Relaxed point defects in Be2Ge2As3P (C2)

Each is one defect in a periodic cell, named by the atoms that it adds and removes. Nearby atoms may have rearranged, and its site needn't be the most stable one. Unless it was free, the lattice is the bulk crystal's, which may come from another functional.

Be in place of one P atom (As18Be13Ge12P5, charge -3), relaxed in r2SCAN:
48
Lattice="5.9919 8.0244 -0.0083 5.9919 -8.0244 -0.0083 4.7479 0 -9.5721" pbc="T T T"
As 10.752 -3.942 -9.562
As 10.684 6.851 -9.561
As 10.755 1.426 -9.537
Be 8.95 -2.705 -8.94
Be 14.893 -0.023 -8.926
Be 8.968 2.671 -8.907
As 13.187 -1.406 -8.562
As 7.216 1.333 -8.517
As 13.203 3.954 -8.494
Ge 11.327 5.301 -7.785
Ge 11.15 -5.613 -7.705
Ge 11.324 -0.089 -7.73
Be 9.54 -6.97 -7.185
P 9.556 -1.543 -7.189
P 9.552 3.879 -7.191
Ge 7.945 -5.595 -6.661
Ge 7.784 -0.094 -6.644
Ge 7.778 5.306 -6.597
As 11.886 1.341 -5.856
As 5.906 3.95 -5.885
As 5.922 -1.412 -5.818
Be 10.132 2.676 -5.468
Be 10.159 -2.705 -5.437
Be 4.222 -0.023 -5.443
As 8.355 -3.932 -4.808
As 8.352 1.424 -4.838
As 8.425 6.863 -4.826
Be 12.581 0.026 -4.159
Be 6.58 2.677 -4.156
Be 6.607 -2.71 -4.116
As 10.863 -1.383 -3.752
As 4.87 1.274 -3.76
As 10.834 3.951 -3.743
Ge 8.961 -5.431 -3.012
Ge 8.945 -0.066 -3.003
Ge 8.911 5.264 -3.002
P 7.18 -6.857 -2.402
P 7.178 -1.52 -2.402
P 7.181 3.775 -2.401
Ge 5.396 -5.43 -1.795
Ge 5.415 -0.063 -1.802
Ge 5.444 5.258 -1.806
As 3.5 -1.379 -1.055
As 3.521 3.95 -1.062
As 9.494 1.27 -1.044
Be 7.747 -2.71 -0.682
Be 1.777 0.023 -0.646
Be 7.781 2.675 -0.645

Be in place of one As atom (As17Be13Ge12P6, charge +1), loosely relaxed in r2SCAN:
48
Lattice="5.9919 8.0244 -0.0083 5.9919 -8.0244 -0.0083 4.7479 0 -9.5721" pbc="T T T"
As 10.74 1.387 -9.554
As 10.733 6.803 -9.53
Be 9.196 2.822 -8.988
Be 8.949 -2.678 -8.891
Be 14.944 0.019 -8.91
As 13.235 -1.381 -8.525
As 13.215 3.951 -8.529
Be 7.033 1.176 -8.331
Ge 11.374 -5.466 -7.893
Ge 11.341 -0.113 -7.728
Ge 11.365 5.277 -7.737
P 9.573 -6.837 -7.199
P 9.56 3.852 -7.162
P 9.601 -1.552 -7.148
Ge 7.873 -0.066 -6.719
Ge 7.801 -5.435 -6.6
Ge 7.776 5.27 -6.593
As 5.954 -1.34 -5.855
As 5.914 3.921 -5.883
As 11.893 1.298 -5.835
Be 4.182 0.001 -5.469
Be 10.181 -2.742 -5.448
Be 10.147 2.661 -5.431
As 8.37 -3.909 -4.793
As 8.38 1.431 -4.818
As 8.385 6.804 -4.792
Be 6.599 2.652 -4.171
Be 6.599 -2.674 -4.131
Be 12.573 -0.041 -4.13
As 10.846 -1.414 -3.731
As 4.861 1.287 -3.742
As 10.834 4.001 -3.744
Ge 8.959 -5.434 -3.002
Ge 8.944 -0.091 -3.009
Ge 8.925 5.278 -2.981
P 7.162 -6.808 -2.386
P 7.182 -1.516 -2.401
P 7.179 3.829 -2.4
Ge 5.381 -5.389 -1.808
Ge 5.413 -0.082 -1.83
Ge 5.417 5.254 -1.797
As 9.511 1.278 -1.082
As 3.511 -1.352 -1.011
As 3.463 3.947 -1.042
Be 1.698 -0.166 -0.885
Be 7.782 2.661 -0.664
Be 7.747 -2.669 -0.648
As 5.959 -3.871 -0.012

Be in place of one As atom (As17Be13Ge12P6, charge -1, atomic moments summing to 1 μB), relaxed in r2SCAN:
48
Lattice="5.9919 8.0244 -0.0083 5.9919 -8.0244 -0.0083 4.7479 0 -9.5721" pbc="T T T"
As 10.706 -3.895 -9.565
As 10.732 1.427 -9.56
As 10.739 6.806 -9.555
Be 8.948 -2.662 -8.899
Be 14.944 0.014 -8.911
Be 8.991 2.676 -8.911
As 13.22 -1.383 -8.526
Be 7.199 1.287 -8.494
As 13.203 3.975 -8.519
Ge 11.459 -5.52 -7.884
Ge 11.313 -0.103 -7.753
Ge 11.318 5.288 -7.737
P 9.583 -6.829 -7.202
P 9.553 -1.519 -7.152
P 9.538 3.842 -7.182
Ge 7.796 0.016 -6.795
Ge 7.804 -5.434 -6.606
Ge 7.763 5.262 -6.588
As 5.948 -1.339 -5.858
As 11.879 1.299 -5.851
As 5.877 3.93 -5.887
Be 10.162 -2.704 -5.454
Be 4.172 0 -5.466
Be 10.13 2.674 -5.44
As 8.36 -3.907 -4.786
As 8.358 1.425 -4.83
As 8.369 6.802 -4.794
Be 6.594 2.675 -4.161
Be 6.579 -2.657 -4.139
Be 12.562 -0.012 -4.14
As 10.834 -1.399 -3.733
As 4.849 1.297 -3.738
As 10.828 3.993 -3.746
Ge 8.936 -5.432 -2.98
Ge 8.933 -0.068 -3.008
Ge 8.927 5.295 -2.965
P 7.157 -6.847 -2.397
P 7.176 -1.511 -2.393
P 7.169 3.838 -2.4
Ge 5.398 -5.396 -1.812
Ge 5.403 -0.072 -1.814
Ge 5.399 5.266 -1.79
As 9.502 1.294 -1.074
As 3.489 -1.339 -1.022
As 3.486 3.937 -1.027
Be 7.745 -2.686 -0.653
Be 1.744 -0.008 -0.7
Be 7.769 2.676 -0.658

Be in place of one As atom (As17Be13Ge12P6, charge -3), loosely relaxed in r2SCAN:
48
Lattice="5.9919 8.0244 -0.0083 5.9919 -8.0244 -0.0083 4.7479 0 -9.5721" pbc="T T T"
Be 9.141 -2.649 -8.986
Be 14.965 0.015 -8.906
Be 8.894 2.663 -8.92
As 7.401 -4.03 -8.582
As 13.217 -1.352 -8.543
As 7.173 1.287 -8.493
Ge 11.246 -5.302 -7.932
Ge 11.32 -0.059 -7.766
Ge 11.355 5.208 -7.795
P 9.606 -6.871 -7.161
P 9.587 -1.534 -7.201
P 9.518 3.848 -7.202
Ge 7.841 -5.429 -6.639
Ge 7.809 -0.091 -6.621
Ge 7.741 5.263 -6.609
As 5.902 -1.402 -5.852
As 11.891 1.327 -5.868
As 5.872 3.918 -5.848
Be 10.175 -2.698 -5.451
Be 10.131 2.693 -5.46
Be 4.167 -0.015 -5.434
As 8.367 -3.908 -4.795
As 8.369 1.429 -4.791
As 8.369 6.774 -4.796
Be 12.567 -0.019 -4.158
Be 6.561 -2.696 -4.138
Be 6.605 2.691 -4.129
As 10.835 -1.404 -3.738
As 4.843 1.33 -3.722
As 10.866 3.919 -3.744
Ge 8.889 -5.43 -2.95
Ge 8.929 -0.093 -2.968
Ge 8.996 5.262 -2.982
P 7.129 -6.878 -2.432
P 7.149 -1.528 -2.394
P 7.221 3.847 -2.392
Ge 5.414 -0.057 -1.825
Ge 5.379 5.202 -1.796
Ge 5.491 -5.305 -1.662
As 9.563 1.288 -1.096
As 9.323 -4.029 -1.007
As 3.523 -1.356 -1.049
Be 1.772 0.012 -0.682
Be 7.836 2.663 -0.67
Be 7.597 -2.641 -0.602
Be 6.005 -3.989 -0.014
As 5.993 1.48 -0.008
As 5.992 6.773 -0.009

Be in place of one As atom (As17Be13Ge12P6, charge -2, atomic moments summing to 0.5 μB), relaxed in r2SCAN:
48
Lattice="5.9919 8.0244 -0.0083 5.9919 -8.0244 -0.0083 4.7479 0 -9.5721" pbc="T T T"
Be 9.143 -2.619 -8.979
Be 14.958 0.004 -8.91
Be 8.913 2.665 -8.932
As 7.365 -4.03 -8.56
As 13.209 -1.36 -8.538
As 7.19 1.286 -8.5
Ge 11.254 -5.337 -7.898
Ge 11.321 -0.057 -7.762
Ge 11.364 5.243 -7.791
P 9.591 -6.877 -7.167
P 9.583 -1.519 -7.192
P 9.551 3.84 -7.214
Ge 7.83 -5.435 -6.624
Ge 7.806 -0.082 -6.615
Ge 7.769 5.264 -6.616
As 11.892 1.32 -5.86
As 5.896 3.926 -5.852
As 5.905 -1.395 -5.85
Be 10.177 -2.698 -5.454
Be 10.139 2.689 -5.462
Be 4.16 -0.015 -5.435
As 8.368 -3.912 -4.794
As 8.369 1.441 -4.793
As 8.368 6.77 -4.795
Be 12.574 -0.019 -4.156
Be 6.557 -2.697 -4.136
Be 6.596 2.688 -4.128
As 10.831 -1.398 -3.741
As 4.844 1.321 -3.731
As 10.84 3.926 -3.74
Ge 8.902 -5.438 -2.966
Ge 8.932 -0.083 -2.974
Ge 8.966 5.263 -2.975
P 7.142 -6.88 -2.427
P 7.153 -1.517 -2.4
P 7.185 3.838 -2.379
Ge 5.411 -0.057 -1.829
Ge 5.371 5.241 -1.799
Ge 5.484 -5.336 -1.695
As 3.526 -1.362 -1.053
As 9.547 1.288 -1.088
As 9.369 -4.031 -1.032
Be 1.779 0.005 -0.68
Be 7.819 2.665 -0.656
Be 7.596 -2.615 -0.61
Be 5.998 -4.032 -0.011
As 5.993 1.467 -0.009
As 5.995 6.778 -0.01

Be in place of one Ge atom (As18Be13Ge11P6, charge -2), relaxed in r2SCAN:
48
Lattice="5.9919 8.0244 -0.0083 5.9919 -8.0244 -0.0083 4.7479 0 -9.5721" pbc="T T T"
As 10.796 -3.997 -9.458
Be 9.014 -2.702 -8.948
Be 14.955 0.022 -8.878
Be 8.906 2.63 -8.911
As 13.223 -1.386 -8.528
As 7.084 1.394 -8.484
As 13.229 3.967 -8.527
Be 11.297 -5.437 -7.763
Ge 11.318 -0.085 -7.775
Ge 11.315 5.266 -7.77
P 9.667 -6.785 -7.226
P 9.548 -1.511 -7.192
P 9.537 3.839 -7.194
Ge 7.774 -0.033 -6.679
Ge 7.851 -5.471 -6.629
Ge 7.72 5.228 -6.588
As 11.828 -4.151 -5.976
As 5.902 -1.369 -5.855
As 11.893 1.305 -5.866
Be 10.186 -2.708 -5.469
Be 4.144 0.016 -5.495
Be 10.143 2.676 -5.454
As 8.364 -3.912 -4.81
As 8.354 1.438 -4.807
As 8.368 6.787 -4.814
Be 6.564 2.72 -4.184
Be 6.58 -2.674 -4.145
Be 12.576 0.002 -4.148
As 10.84 -1.387 -3.756
As 4.851 1.298 -3.753
As 10.842 3.964 -3.735
Ge 8.937 -5.429 -2.991
Ge 8.947 -0.067 -2.987
Ge 8.943 5.284 -2.987
P 7.167 -6.857 -2.401
P 7.18 -1.511 -2.401
P 7.176 3.838 -2.412
Ge 5.434 -5.379 -1.76
Ge 5.405 -0.074 -1.827
Ge 5.406 5.271 -1.817
As 9.519 1.298 -1.061
As 3.501 3.966 -1.055
As 3.508 -1.372 -1.049
Be 7.776 2.677 -0.668
Be 7.721 -2.694 -0.649
Be 1.8 0.043 -0.625
As 5.984 1.445 -0.01
As 5.993 6.797 -0.008

Ge in place of one Be atom (As18Be11Ge13P6, charge +2), loosely relaxed in r2SCAN:
48
Lattice="5.9919 8.0244 -0.0083 5.9919 -8.0244 -0.0083 4.7479 0 -9.5721" pbc="T T T"
As 10.749 1.44 -9.567
Be 14.944 -0.035 -8.975
Be 8.961 -2.675 -8.916
Be 8.963 2.668 -8.934
As 13.227 3.962 -8.555
As 13.215 -1.373 -8.545
As 7.233 1.294 -8.546
Ge 11.361 -5.393 -7.802
Ge 11.328 -0.078 -7.767
Ge 11.3 5.236 -7.849
P 9.522 -6.793 -7.292
P 9.567 -1.51 -7.196
P 9.556 3.824 -7.196
Ge 7.778 5.242 -6.666
Ge 7.742 -5.39 -6.59
Ge 7.842 -0.037 -6.631
As 6.014 -1.486 -5.901
As 11.874 1.298 -5.854
As 5.882 3.977 -5.857
Be 10.152 -2.66 -5.46
Be 10.145 2.675 -5.457
Ge 4.169 -0.017 -5.424
As 8.373 -3.89 -4.795
As 8.373 1.446 -4.794
As 8.243 6.706 -4.756
Be 6.631 2.712 -4.171
Be 6.586 -2.699 -4.083
Be 12.533 0.049 -4.126
As 10.842 -1.377 -3.754
As 10.848 3.956 -3.754
As 4.89 1.386 -3.613
Ge 8.893 -5.39 -2.962
Ge 8.949 -0.077 -2.99
Ge 8.973 5.23 -2.936
P 7.168 -6.854 -2.393
P 7.187 -1.505 -2.4
P 7.174 3.835 -2.4
Ge 5.401 -5.427 -1.814
Ge 5.427 -0.114 -1.763
Ge 5.404 5.272 -1.835
As 9.502 1.292 -1.074
As 3.506 -1.382 -1.044
As 3.515 3.98 -1.047
Be 7.773 -2.67 -0.67
Be 1.78 0.001 -0.665
Be 7.771 2.658 -0.675
As 5.989 -3.894 -0.023
As 5.995 6.795 -0.036
